Relaxed structures: Pnnm CuSe2(010) on Fm-3m CaO(100)

6 cells of CuSe2(010) on 10 of CaO(100), with [001] along [01-3]; the film is strained by +1.4% and +0.9% in the plane and −1.3% along its normal. The learned potential PET-MAD placed the film on the substrate, for up to three pairs of terminations. DFT then relaxed up to 6 Å on each side of the interface, with the rest of the substrate held and the rest of the film rigid, and the same atoms of each slab alone.

The interface (80 Ca, 24 Cu, 80 O and 48 Se atoms), relaxed in r2SCAN+rVV10:
232
Lattice="3.3892 6.7783 0 -13.5567 6.7783 0 0 0 44.8" pbc="T T F"
Ca -1.694 1.692 7.255
O -3.39 3.386 7.285
O -0.001 3.386 7.285
Ca -8.472 5.081 7.255
Ca -5.083 5.081 7.255
Ca -1.694 5.081 7.255
Ca 1.696 5.081 7.255
O -10.168 6.775 7.285
O -6.779 6.775 7.285
O -3.39 6.775 7.285
O -0.001 6.775 7.285
O 3.389 6.775 7.285
Ca -11.861 8.47 7.255
Ca -8.472 8.47 7.255
Ca -5.083 8.47 7.255
Ca -1.694 8.47 7.255
O -10.168 10.165 7.285
O -6.779 10.165 7.285
O -3.39 10.165 7.285
Ca -8.472 11.859 7.255
Ca 0.001 -0.001 9.62
O -1.695 1.694 9.63
Ca -6.778 3.388 9.62
Ca -3.389 3.388 9.62
Ca 0.001 3.388 9.62
O -8.474 5.084 9.63
O -5.085 5.084 9.63
O -1.695 5.084 9.63
O 1.694 5.084 9.63
Ca -10.167 6.777 9.62
Ca -6.778 6.777 9.62
Ca -3.388 6.777 9.62
Ca 0.001 6.777 9.62
O -11.863 8.473 9.63
O -8.474 8.473 9.63
O -5.085 8.473 9.63
O -1.695 8.473 9.63
Ca -10.167 10.166 9.62
Ca -6.778 10.166 9.62
O -8.474 11.862 9.63
O 0 0 12.012
Ca -1.695 1.695 12.012
O -6.778 3.389 12.012
O -3.389 3.389 12.012
O 0 3.389 12.012
Ca -8.473 5.084 12.012
Ca -5.084 5.084 12.012
Ca -1.695 5.084 12.012
Ca 1.695 5.084 12.012
O -10.168 6.778 12.012
O -6.778 6.778 12.012
O -3.389 6.778 12.012
O 0 6.778 12.012
Ca -11.862 8.473 12.012
Ca -8.473 8.473 12.012
Ca -5.084 8.473 12.012
Ca -1.695 8.473 12.012
O -10.168 10.168 12.012
O -6.778 10.168 12.012
Ca -8.473 11.862 12.012
Ca 0 0 14.409
O -1.695 1.695 14.409
Ca -6.778 3.389 14.409
Ca -3.389 3.389 14.409
Ca 0 3.389 14.409
O -8.473 5.084 14.409
O -5.084 5.084 14.409
O -1.695 5.084 14.409
O 1.695 5.084 14.409
Ca -10.168 6.778 14.409
Ca -6.778 6.778 14.409
Ca -3.389 6.778 14.409
Ca 0 6.778 14.409
O -11.862 8.473 14.409
O -8.473 8.473 14.409
O -5.084 8.473 14.409
O -1.695 8.473 14.409
Ca -10.168 10.168 14.409
Ca -6.778 10.168 14.409
O -8.473 11.862 14.409
O 0 0 16.805
Ca -1.695 1.695 16.805
O -6.778 3.389 16.805
O -3.389 3.389 16.805
O 0 3.389 16.805
Ca -8.473 5.084 16.805
Ca -5.084 5.084 16.805
Ca -1.695 5.084 16.805
Ca 1.695 5.084 16.805
O -10.168 6.778 16.805
O -6.778 6.778 16.805
O -3.389 6.778 16.805
O 0 6.778 16.805
Ca -11.862 8.473 16.805
Ca -8.473 8.473 16.805
Ca -5.084 8.473 16.805
Ca -1.695 8.473 16.805
O -10.168 10.168 16.805
O -6.778 10.168 16.805
Ca -8.473 11.862 16.805
Ca 0 0 19.202
O -1.695 1.695 19.202
Ca -6.778 3.389 19.202
Ca -3.389 3.389 19.202
Ca 0 3.389 19.202
O -8.473 5.084 19.202
O -5.084 5.084 19.202
O -1.695 5.084 19.202
O 1.695 5.084 19.202
Ca -10.168 6.778 19.202
Ca -6.778 6.778 19.202
Ca -3.389 6.778 19.202
Ca 0 6.778 19.202
O -11.862 8.473 19.202
O -8.473 8.473 19.202
O -5.084 8.473 19.202
O -1.695 8.473 19.202
Ca -10.168 10.168 19.202
Ca -6.778 10.168 19.202
O -8.473 11.862 19.202
Ca -1.69 1.691 21.586
O -6.782 3.397 21.614
O -3.39 3.387 21.586
O 0.002 3.39 21.603
Ca -8.473 5.087 21.598
Ca -5.083 5.088 21.592
Ca -1.69 5.087 21.581
Ca 1.691 5.082 21.594
O -10.167 6.783 21.609
O -6.778 6.779 21.61
O -3.389 6.784 21.604
O -0.001 6.779 21.598
Ca -11.867 8.472 21.587
Ca -8.472 8.469 21.597
Ca -5.079 8.477 21.586
Ca -1.697 8.472 21.594
O -10.168 10.163 21.595
O -6.774 10.167 21.607
Ca -8.471 11.865 21.585
O -10.165 13.551 21.6
O -1.681 1.677 23.897
Ca -3.383 3.386 23.933
O -8.496 5.097 23.945
O -5.07 5.091 23.916
O -1.698 5.08 23.89
O 1.693 5.081 23.934
O -11.885 8.487 23.918
O -8.466 8.468 23.937
O -5.065 8.478 23.904
O -1.704 8.481 23.93
O -8.458 11.863 23.896
Ca -6.756 3.403 23.998
Ca -0.017 3.394 23.982
Ca -10.175 6.783 23.992
Ca -6.771 6.782 23.986
Ca -3.376 6.769 23.98
Ca 0.01 6.785 23.979
Ca 3.381 6.759 23.97
Ca -10.16 10.166 23.953
Ca -6.797 10.177 23.97
Se -7.359 5.163 26.778
Se -11.804 7.565 26.822
Se -5.839 8.668 26.827
Se -2.868 3.074 26.915
Se -1.133 6.474 26.917
Se -10.219 10.983 26.88
Cu 1.318 3.101 27.744
Cu -3.224 5.343 27.733
Cu 3.044 6.516 27.728
Cu -7.815 7.522 27.72
Cu -1.542 8.779 27.73
Cu -6.089 10.947 27.741
Se -3.808 7.742 27.764
Se -0.947 2.131 27.978
Se -8.387 9.982 28.039
Se -5.547 4.39 28.121
Se 0.714 5.545 28.087
Se -10.069 6.569 28.119
Se -2.368 4.93 30.015
Se -6.891 7.153 29.99
Se -0.68 8.311 30.017
Se -11.415 9.427 30.023
Se -5.199 10.533 30.002
Se -9.713 12.835 30.014
Cu -1.826 2.533 30.685
Cu -6.34 4.769 30.667
Cu -0.116 5.914 30.665
Cu -10.847 7.023 30.683
Cu -4.686 8.175 30.736
Cu -9.17 10.425 30.666
Se 0.405 3.525 31.335
Se -4.112 5.797 31.325
Se 2.103 6.924 31.33
Se -8.616 8.037 31.325
Se -2.426 9.163 31.326
Se -6.936 11.403 31.333
Se -2.701 2.956 33.076
Se -7.22 5.216 33.076
Se -1.006 6.346 33.076
Se -11.739 7.475 33.076
Se -5.525 8.605 33.076
Se -10.044 10.864 33.076
Cu 1.268 3.095 33.806
Cu -3.251 5.354 33.806
Cu 2.963 6.484 33.806
Cu -7.769 7.614 33.806
Cu -1.556 8.743 33.806
Cu -6.075 11.003 33.806
Se -0.985 2.101 34.421
Se -5.504 4.361 34.421
Se 0.709 5.49 34.421
Se -10.023 6.62 34.421
Se -3.81 7.75 34.421
Se -8.329 10.009 34.421
Se -2.486 4.97 36.329
Se -7.005 7.229 36.329
Se -0.791 8.359 36.329
Se -11.524 9.489 36.329
Se -5.31 10.618 36.329
Se -9.829 12.878 36.329
Cu -1.828 2.519 36.676
Cu -6.347 4.779 36.676
Cu -0.134 5.908 36.676
Cu -10.866 7.038 36.676
Cu -4.653 8.168 36.676
Cu -9.172 10.427 36.676
Se 0.237 3.604 37.576
Se -4.282 5.864 37.576
Se 1.932 6.994 37.576
Se -8.8 8.123 37.576
Se -2.587 9.253 37.576
Se -7.106 11.512 37.576

The strained slab of Pnnm CuSe2(010) alone (24 Cu and 48 Se atoms), relaxed in r2SCAN+rVV10:
72
Lattice="3.3892 6.7783 0 -13.5567 6.7783 0 0 0 24" pbc="T T F"
Se -2.839 3.027 6.629
Se -7.358 5.287 6.628
Se -1.145 6.417 6.628
Se -11.877 7.546 6.629
Se -5.663 8.676 6.628
Se -10.183 10.936 6.629
Cu 1.318 3.067 7.511
Cu -3.201 5.326 7.511
Cu 3.013 6.456 7.511
Cu -7.719 7.585 7.511
Cu -1.506 8.715 7.511
Cu -6.025 10.975 7.511
Se -0.993 2.105 7.799
Se -5.512 4.364 7.798
Se 0.702 5.494 7.798
Se -10.03 6.623 7.798
Se -3.817 7.753 7.798
Se -8.336 10.012 7.798
Se -2.35 4.901 9.788
Se -6.869 7.16 9.788
Se -0.655 8.29 9.788
Se -11.388 9.419 9.788
Se -5.174 10.549 9.788
Se -9.693 12.809 9.789
Cu -1.796 2.506 10.438
Cu -6.316 4.765 10.439
Cu -0.102 5.895 10.439
Cu -10.835 7.025 10.439
Cu -4.621 8.154 10.439
Cu -9.14 10.414 10.439
Se 0.433 3.51 11.103
Se -4.086 5.769 11.103
Se 2.127 6.899 11.103
Se -8.605 8.028 11.102
Se -2.392 9.158 11.103
Se -6.911 11.417 11.102
Se -2.672 2.942 12.844
Se -7.191 5.201 12.844
Se -0.978 6.331 12.844
Se -11.71 7.461 12.844
Se -5.497 8.591 12.844
Se -10.015 10.85 12.844
Cu 1.297 3.08 13.574
Cu -3.222 5.34 13.574
Cu 2.992 6.47 13.574
Cu -7.741 7.599 13.574
Cu -1.527 8.729 13.574
Cu -6.046 10.989 13.574
Se -0.957 2.087 14.189
Se -5.476 4.346 14.189
Se 0.738 5.476 14.189
Se -9.994 6.606 14.189
Se -3.781 7.735 14.189
Se -8.3 9.995 14.189
Se -2.457 4.955 16.096
Se -6.976 7.215 16.096
Se -0.762 8.345 16.096
Se -11.495 9.474 16.096
Se -5.281 10.604 16.096
Se -9.8 12.864 16.096
Cu -1.8 2.505 16.444
Cu -6.318 4.764 16.444
Cu -0.105 5.894 16.444
Cu -10.837 7.024 16.444
Cu -4.624 8.153 16.444
Cu -9.143 10.413 16.444
Se 0.266 3.59 17.343
Se -4.253 5.849 17.343
Se 1.961 6.979 17.343
Se -8.772 8.109 17.343
Se -2.558 9.239 17.343
Se -7.077 11.498 17.343
